Relaxed structures: Fm-3m KI(100) on F-43m BeSe(110)

3 cells of KI(100) on 4 of BeSe(110), with [001] along [1-10]; the film is strained by +4.0% and −2.0% in the plane and +0.1% along its normal. The learned potential PET-MAD placed the film on the substrate, for up to three pairs of terminations. DFT then relaxed up to 6 Å on each side of the interface, with the rest of the substrate held and the rest of the film rigid, and the same atoms of each slab alone.

The interface (40 Be, 18 I, 18 K and 40 Se atoms), relaxed in r2SCAN+rVV10:
116
Lattice="-7.291 0 0 -3.6455 -10.311 0 0 0 50.4" pbc="T T F"
Se -7.289 -9.103 6.6
Se -3.643 -9.103 6.6
Se -7.289 -3.948 6.6
Se -3.643 -3.948 6.6
Be -9.112 -8.102 7.148
Be -5.466 -8.102 7.148
Be -5.466 -2.946 7.148
Be -1.821 -2.946 7.148
Be -7.288 -10.3 8.478
Be -3.643 -10.3 8.478
Se -9.112 -6.44 8.54
Se -5.467 -6.44 8.54
Be -7.288 -5.144 8.478
Be -3.643 -5.144 8.478
Se -5.467 -1.284 8.54
Se -1.821 -1.284 8.54
Se -7.29 -9.031 10.347
Se -3.645 -9.031 10.347
Se -7.29 -3.875 10.347
Se -3.645 -3.875 10.347
Be -9.112 -7.738 10.369
Be -5.467 -7.738 10.369
Be -5.467 -2.582 10.369
Be -1.821 -2.582 10.369
Se -9.114 -6.444 12.169
Se -5.468 -6.444 12.169
Be -7.291 -5.155 12.169
Be -3.646 -5.155 12.169
Se -5.468 -1.289 12.169
Se -1.823 -1.289 12.169
Be -3.646 0 12.169
Be 0 0 12.169
Se -7.291 -9.022 13.992
Se -3.646 -9.022 13.992
Be -9.114 -7.733 13.992
Be -5.468 -7.733 13.992
Se -7.291 -3.867 13.992
Se -3.646 -3.867 13.992
Be -5.468 -2.578 13.992
Be -1.823 -2.578 13.992
Se -9.114 -6.444 15.814
Se -5.468 -6.444 15.814
Be -7.291 -5.155 15.814
Be -3.646 -5.155 15.814
Se -5.468 -1.289 15.814
Se -1.823 -1.289 15.814
Be -3.646 0 15.814
Be 0 0 15.814
Se -7.291 -9.022 17.637
Se -3.646 -9.022 17.637
Be -9.114 -7.733 17.637
Be -5.468 -7.733 17.637
Se -7.291 -3.867 17.637
Se -3.646 -3.867 17.637
Be -5.468 -2.578 17.637
Be -1.823 -2.578 17.637
Be -7.292 -10.309 19.442
Be -7.291 -5.168 19.434
Be -3.646 -5.166 19.425
Be -3.646 -10.3 19.475
Se -9.115 -6.462 19.462
Se -5.468 -6.462 19.462
Se -5.472 -1.287 19.453
Se -1.82 -1.287 19.453
Se -3.647 -3.841 21.225
Se -7.292 -9.019 21.291
Se -3.647 -9.039 21.329
Be -9.142 -7.739 21.327
Be -5.442 -7.739 21.328
Se -7.292 -3.853 21.251
Be -5.48 -2.554 21.305
Be -1.814 -2.555 21.305
Be -3.647 -5.486 22.59
Be -3.647 -0.422 22.623
Be -7.293 -5.474 22.668
Be -7.293 -0.126 23.079
Se -9.125 -6.485 23.178
Se -5.461 -6.484 23.179
Se -5.475 -1.389 23.172
Se -1.82 -1.39 23.171
I -3.652 -9.411 25.452
K -7.298 -9.479 26.071
K -7.293 -2.625 26.132
K -3.654 -6.012 26.295
I -3.65 -2.632 26.502
I -7.298 -6.029 26.564
I -7.304 -9.494 29.675
K -3.663 -9.511 29.771
I -3.659 -6.114 29.798
I -7.302 -2.584 29.751
K -7.306 -6.037 29.893
K -3.657 -2.644 29.854
K -7.304 -9.502 33.295
I -3.658 -9.502 33.295
I -7.304 -6.066 33.295
K -3.658 -6.066 33.295
K -7.304 -2.628 33.295
I -3.658 -2.628 33.295
I -7.304 -9.502 36.805
K -3.658 -9.502 36.805
K -7.304 -6.066 36.805
I -3.658 -6.066 36.805
I -7.304 -2.628 36.805
K -3.658 -2.628 36.805
K -7.294 -9.498 40.316
I -3.657 -9.496 40.291
I -7.303 -6.059 40.291
K -3.649 -6.061 40.316
K -7.294 -2.624 40.316
I -3.657 -2.622 40.291
I -7.303 -9.495 43.823
K -3.655 -9.498 43.759
K -7.301 -6.061 43.759
I -3.658 -6.059 43.823
I -7.303 -2.622 43.823
K -3.655 -2.624 43.759

The strained slab of Fm-3m KI(100) alone (18 I and 18 K atoms), relaxed in r2SCAN+rVV10:
36
Lattice="-7.291 0 0 -3.6455 -10.311 0 0 0 30.72" pbc="T T F"
I -3.656 -9.496 6.587
I -7.302 -6.059 6.587
I -3.656 -2.622 6.587
K -7.3 -9.498 6.652
K -3.655 -6.061 6.652
K -7.3 -2.624 6.652
I -7.302 -9.501 10.118
K -3.656 -9.502 10.093
K -7.301 -6.065 10.093
I -3.656 -6.064 10.118
I -7.302 -2.627 10.118
K -3.656 -2.628 10.093
K -7.304 -9.504 13.605
I -3.659 -9.504 13.605
I -7.304 -6.067 13.605
K -3.659 -6.067 13.605
K -7.304 -2.63 13.605
I -3.659 -2.63 13.605
I -7.304 -9.504 17.115
K -3.659 -9.504 17.115
K -7.304 -6.067 17.115
I -3.659 -6.067 17.115
I -7.304 -2.63 17.115
K -3.659 -2.63 17.115
K -7.295 -9.499 20.626
I -3.658 -9.497 20.602
I -7.303 -6.06 20.602
K -3.649 -6.062 20.626
K -7.295 -2.625 20.626
I -3.658 -2.623 20.602
I -7.304 -9.497 24.133
K -3.656 -9.499 24.069
K -7.301 -6.062 24.069
I -3.658 -6.06 24.133
I -7.304 -2.623 24.133
K -3.656 -2.625 24.069
